Relaxed structures: Pm-3m FeCo(110) on Fm-3m Pb(110)

3 cells of FeCo(110) on 2 of Pb(110), with [1-11] along [001]; the film is strained by +1.3% and +1.3% in the plane and −1.5% along its normal. The learned potential PET-MAD placed the film on the substrate, for up to three pairs of terminations. DFT then relaxed up to 6 Å on each side of the interface, with the rest of the substrate held and the rest of the film rigid, and the same atoms of each slab alone.

The interface (18 Co, 18 Fe and 14 Pb atoms), relaxed in r2SCAN+rVV10:
50
Lattice="0 4.9626 0 -7.0181 0 0 0 0 35.84" pbc="T T F"
Pb -3.513 4.96 6.732
Pb -0.004 4.96 6.732
Pb -5.272 2.477 8.215
Pb -1.763 2.477 8.215
Pb -7.014 0.001 10.046
Pb -3.505 0.001 10.046
Pb -5.264 2.481 11.78
Pb -1.754 2.481 11.78
Pb -3.36 0.017 13.614
Pb -6.959 4.945 13.629
Pb -5.103 2.485 15.124
Pb -1.569 2.484 16.881
Pb -6.631 0.062 16.973
Pb -3.521 4.909 16.965
Fe -0.381 1.629 19.339
Fe -2.773 3.321 19.337
Fe -5.082 4.953 19.343
Co -2.73 0.855 19.394
Co -5.085 2.473 19.365
Co -0.421 4.095 19.393
Co -6.257 0.811 21.319
Fe -3.922 1.658 21.294
Co -1.576 2.474 21.309
Fe -6.247 3.291 21.293
Co -3.912 4.136 21.319
Fe -1.575 4.955 21.305
Co -2.747 0.822 23.297
Fe -0.406 1.648 23.294
Co -5.085 2.474 23.298
Fe -2.745 3.3 23.294
Co -0.405 4.127 23.297
Fe -5.085 4.956 23.298
Co -6.255 0.82 25.277
Fe -3.915 1.647 25.277
Co -1.576 2.474 25.277
Fe -6.255 3.301 25.277
Co -3.915 4.128 25.277
Fe -1.576 4.955 25.277
Co -2.746 0.82 27.247
Fe -0.406 1.647 27.247
Co -5.085 2.474 27.247
Fe -2.746 3.301 27.247
Co -0.406 4.128 27.247
Fe -5.085 4.955 27.247
Co -6.255 0.82 29.218
Fe -3.915 1.647 29.218
Co -1.576 2.474 29.218
Fe -6.255 3.301 29.218
Co -3.915 4.128 29.218
Fe -1.576 4.955 29.218

The strained slab of Pm-3m FeCo(110) alone (18 Co and 18 Fe atoms), relaxed in r2SCAN+rVV10:
36
Lattice="0 4.9626 0 -7.0181 0 0 0 0 23.04" pbc="T T F"
Co -2.751 0.813 6.633
Fe -0.411 1.64 6.569
Co -5.09 2.467 6.633
Fe -2.751 3.294 6.569
Co -0.411 4.121 6.633
Fe -5.09 4.948 6.569
Co -6.259 0.813 8.545
Fe -3.92 1.64 8.521
Co -1.581 2.467 8.545
Fe -6.259 3.294 8.521
Co -3.92 4.122 8.545
Fe -1.581 4.949 8.521
Co -2.751 0.812 10.529
Fe -0.412 1.639 10.523
Co -5.091 2.466 10.529
Fe -2.751 3.293 10.523
Co -0.412 4.12 10.529
Fe -5.09 4.947 10.523
Co -6.26 0.812 12.505
Fe -3.921 1.639 12.505
Co -1.581 2.466 12.505
Fe -6.26 3.293 12.505
Co -3.921 4.12 12.505
Fe -1.581 4.948 12.505
Co -2.751 0.812 14.476
Fe -0.411 1.639 14.476
Co -5.09 2.466 14.476
Fe -2.751 3.293 14.476
Co -0.411 4.12 14.476
Fe -5.09 4.948 14.476
Co -6.26 0.812 16.447
Fe -3.921 1.639 16.447
Co -1.581 2.466 16.447
Fe -6.26 3.293 16.447
Co -3.921 4.12 16.447
Fe -1.581 4.948 16.447
